Relaxed crystal structures

In2GeTe (P-4m2), relaxed in r2SCAN+rVV10:
{"group": "P-4m2", "cell": {"a": 4.511, "c": 6.324}, "sites": [["In", "2g", 0, 0.5, 0.2085], ["Ge", "1a", 0, 0, 0], ["Te", "1c", 0.5, 0.5, 0.5]]}

CuIn3Sb2Te2 (P-4m2), relaxed in r2SCAN+rVV10:
{"group": "P-4m2", "cell": {"a": 4.518, "c": 12.637}, "sites": [["Cu", "1a", 0, 0, 0], ["In", "1d", 0, 0, 0.5], ["In", "2f", 0.5, 0.5, 0.2373], ["Sb", "2g", 0, 0.5, 0.3683], ["Te", "2g", 0, 0.5, 0.8983]]}

CuHgInTe3 (I-42d), relaxed in r2SCAN+rVV10:
{"group": "I-42d", "cell": {"a": 6.286, "c": 38.101}, "sites": [["Hg", "4a", 0, 0, 0], ["Hg", "4b", 0, 0, 0.5], ["Cu", "8c", 0, 0, 0.164], ["In", "8c", 0, 0, 0.334], ["Te", "8d", 0.2206, 0.25, 0.125], ["Te", "16e", 0.231, 0.7306, 0.0454]]}
